Relaxed point defects in Sc2Si2O7 (C2/m)

Each is one defect in a periodic cell, named by the atoms that it adds and removes. Nearby atoms may have rearranged, and its site needn't be the most stable one. Unless it was free, the lattice is the bulk crystal's, which may come from another functional.

F in place of one O atom (FO55Sc16Si16, charge +1), loosely relaxed in r2SCAN:
88
Lattice="4.4362 0 9.1431 6.5138 8.4994 0.0003 -6.5138 8.4994 -0.0003" pbc="T T T"
Sc 0.011 2.636 0.007
Sc -3.235 6.883 0
Sc 0.002 14.379 0.006
O 1.349 1.358 0.987
O -1.927 5.597 0.979
O 4.575 5.596 0.976
O 1.303 7.172 0.968
O 1.314 9.848 0.972
O -1.921 11.416 0.979
O 4.579 11.418 0.974
O 1.326 15.668 0.986
O 3.708 8.507 1.238
O 0.407 4.257 1.279
O -2.795 8.506 1.294
O 0.409 12.759 1.28
Si 1.027 8.509 1.831
Si -2.215 4.256 1.866
Si -5.404 8.515 1.85
Si -2.215 12.756 1.867
F 6.036 8.542 2.21
O 2.745 4.243 2.288
O 2.746 12.762 2.29
O -0.444 8.518 2.462
Si 1.191 4.254 2.703
Si -2.048 8.509 2.739
Si 1.192 12.757 2.705
Si 3.787 8.506 2.839
O 2.042 8.507 3.183
O -1.435 4.258 3.296
O -4.735 8.504 3.312
O -1.435 12.757 3.297
O 0.901 2.918 3.597
O 0.916 5.597 3.599
O 4.122 7.143 3.619
O -2.364 7.166 3.602
O -2.371 9.851 3.602
O 4.104 9.877 3.616
O 0.911 11.416 3.602
O 0.903 14.095 3.595
Sc 2.211 1.629 4.583
Sc -1.05 5.872 4.568
Sc 5.494 5.869 4.575
Sc -1.054 11.142 4.569
Sc 5.489 11.144 4.569
Sc 2.216 15.383 4.584
Sc 2.192 6.803 4.685
Sc 2.19 10.215 4.692
O 6.802 7.16 5.547
O 6.784 9.845 5.547
O 3.534 2.908 5.558
O 3.549 5.583 5.575
O 0.284 7.167 5.552
O 0.272 9.839 5.551
O 3.554 11.429 5.578
O 3.537 14.104 5.557
O 5.878 4.252 5.848
O 2.613 8.509 5.846
O 9.135 8.509 5.848
O 5.879 12.76 5.847
Si 6.51 8.501 6.431
Si 3.26 4.236 6.455
Si -0.003 8.503 6.454
Si 3.26 12.777 6.456
O 1.701 4.274 6.848
O 4.954 8.476 6.837
O 1.701 12.734 6.85
O -1.554 8.484 6.864
Si 6.66 4.247 7.275
Si 3.408 8.502 7.275
Si 9.917 8.502 7.272
Si 6.66 12.767 7.276
O 4.041 4.239 7.876
O 0.79 8.509 7.874
O 7.292 8.51 7.858
O 4.042 12.775 7.877
O 3.132 1.346 8.161
O -0.128 5.606 8.168
O 6.384 5.589 8.163
O 3.121 7.161 8.161
O 3.139 9.845 8.161
O -0.128 11.407 8.164
O 6.384 11.425 8.162
O 3.117 15.66 8.158
Sc 4.44 5.858 9.134
Sc 7.713 6.876 9.107
Sc 1.207 10.134 9.141
Sc 7.718 10.139 9.106
Sc 4.446 11.157 9.135

F in place of one O atom (FO55Sc16Si16, charge -1), loosely relaxed in r2SCAN:
88
Lattice="4.4362 0 9.1431 6.5138 8.4994 0.0003 -6.5138 8.4994 -0.0003" pbc="T T T"
Sc -3.304 6.878 0.028
Sc 3.307 6.885 0.017
Sc -3.336 10.068 0.041
Sc -0.076 2.593 0.222
O 4.352 11.624 0.813
O 1.227 1.136 0.912
O 4.651 5.572 0.947
O -1.911 5.717 1.023
O 1.355 7.172 0.959
O 1.339 9.821 0.993
O -1.996 11.393 0.987
O 1.191 15.574 1.051
O 0.426 4.298 1.32
O -2.873 8.469 1.298
O 3.87 8.507 1.263
O 0.395 12.687 1.281
Si -2.278 4.366 1.848
Si 7.237 8.412 1.933
Si 1.04 8.481 1.875
Si -2.191 12.756 1.86
O 2.774 4.46 2.253
O -0.519 8.487 2.287
F 5.957 10.506 2.27
O 2.704 12.952 2.33
Si 1.242 4.358 2.728
Si 4.765 8.422 2.653
Si -2.077 8.479 2.707
Si 1.155 12.754 2.722
O -1.465 4.297 3.258
O -4.898 8.496 3.322
O 1.833 8.469 3.286
O -1.43 12.688 3.3
O 4.296 7.072 3.523
O 0.879 5.699 3.572
O -2.388 7.171 3.626
O -2.372 9.82 3.589
O 0.958 11.392 3.596
O 0.83 14.072 3.633
O 1.113 3.092 3.732
O 4.254 9.625 3.698
Sc 5.548 11.092 4.36
Sc 2.272 6.878 4.549
Sc 2.298 10.064 4.546
Sc 2.225 1.61 4.586
Sc 5.471 5.816 4.62
Sc -1.052 5.856 4.594
Sc -1.018 11.092 4.594
Sc 2.173 15.38 4.57
O 0.317 9.811 5.542
O 6.785 9.832 5.533
O 3.577 11.387 5.469
O 3.587 2.852 5.594
O 3.517 5.532 5.56
O 0.299 7.135 5.56
O 6.768 7.147 5.582
O 3.478 14.057 5.55
O 5.883 12.734 5.81
O 5.881 4.191 5.894
O 2.638 8.464 5.856
O 9.122 8.489 5.86
Si 0.007 8.478 6.43
Si 6.504 8.508 6.447
Si 3.246 12.682 6.403
Si 3.266 4.191 6.478
O -1.56 8.491 6.805
O 1.701 4.135 6.858
O 4.962 8.498 6.919
O 1.7 12.587 6.867
Si 6.65 12.688 7.244
Si 6.665 4.183 7.325
Si 3.395 8.479 7.295
Si 9.926 8.506 7.279
O 4.035 12.69 7.831
O 4.033 4.241 7.911
O 0.759 8.468 7.873
O 7.307 8.491 7.868
O 6.324 11.348 8.125
O 3.147 15.645 8.145
O 3.135 1.331 8.192
O -0.114 5.528 8.163
O 6.437 5.559 8.178
O 3.105 7.136 8.166
O 3.083 9.811 8.184
O -0.18 11.386 8.258
Sc 4.456 5.857 9.131
Sc 7.691 10.115 9.14
Sc 4.42 11.09 9.13
Sc 4.444 14.312 9.103

F in place of one O atom (FO55Sc16Si16, atomic moments summing to 0.5 μB), loosely relaxed in r2SCAN:
88
Lattice="4.4362 0 9.1431 6.5138 8.4994 0.0003 -6.5138 8.4994 -0.0003" pbc="T T T"
Sc -3.242 6.884 0.019
Sc -3.255 10.11 0.011
O 1.298 1.354 0.963
O -1.931 5.584 0.974
O 4.585 5.6 0.967
O 1.324 7.17 0.98
O 1.323 9.837 0.977
O -1.94 11.417 0.97
O 4.585 11.406 0.961
O 1.381 15.564 1.054
O 0.406 4.246 1.262
Si 7.062 8.444 1.279
O -2.823 8.509 1.267
O 3.753 8.502 1.278
O 0.401 12.756 1.267
Si -2.217 4.241 1.856
Si 1.036 8.504 1.873
Si -2.216 12.76 1.856
O 2.741 4.273 2.269
O -0.506 8.504 2.332
O 2.741 12.723 2.27
O 6.065 8.501 2.564
Si 1.187 4.258 2.691
Si -2.073 8.506 2.702
Si 1.186 12.745 2.693
Si 4.439 8.501 2.754
O -1.437 4.242 3.283
O 1.844 8.504 3.283
O -1.439 12.759 3.285
F -4.637 8.508 3.38
O 0.917 2.929 3.597
O 0.895 5.6 3.576
O 4.128 7.149 3.609
O -2.372 7.165 3.586
O -2.371 9.846 3.588
O 4.129 9.853 3.609
O 0.894 11.402 3.581
O 0.917 14.069 3.608
Sc 2.224 1.648 4.58
Sc -1.042 5.865 4.555
Sc 5.483 5.877 4.561
Sc 2.205 6.885 4.573
Sc 2.205 10.119 4.577
Sc -1.04 11.14 4.559
Sc 5.483 11.127 4.56
Sc 2.223 15.363 4.577
O 3.537 2.922 5.543
O 3.532 5.6 5.538
O 0.263 7.16 5.542
O 6.804 7.164 5.544
O 0.254 9.836 5.549
O 6.806 9.847 5.544
O 3.534 11.405 5.542
O 3.537 14.08 5.531
O 5.872 4.257 5.842
O 9.13 8.508 5.829
O 5.872 12.748 5.839
O 2.59 8.501 5.86
Si 3.25 4.266 6.425
Si -0.016 8.494 6.441
Si 6.513 8.506 6.429
Si 3.253 12.744 6.426
O 1.696 4.253 6.837
O 4.946 8.51 6.806
O 1.697 12.751 6.836
O -1.57 8.476 6.869
Si 6.661 4.255 7.266
Si 3.404 8.505 7.27
Si 9.894 8.488 7.262
Si 6.657 12.754 7.266
O 4.032 4.272 7.851
O 0.76 8.495 7.874
O 7.266 8.506 7.87
O 4.035 12.742 7.852
O 3.088 1.352 8.118
O -0.131 5.599 8.147
O 3.053 15.607 8.074
O 6.383 5.593 8.162
O 3.137 7.167 8.167
O 3.125 9.842 8.163
O -0.132 11.415 8.154
O 6.383 11.417 8.164
Sc 4.426 2.658 9.092
Sc 4.448 5.876 9.142
Sc 7.7 6.887 9.135
Sc 7.695 10.115 9.139
Sc 4.442 11.137 9.14
Sc 4.431 14.365 9.103
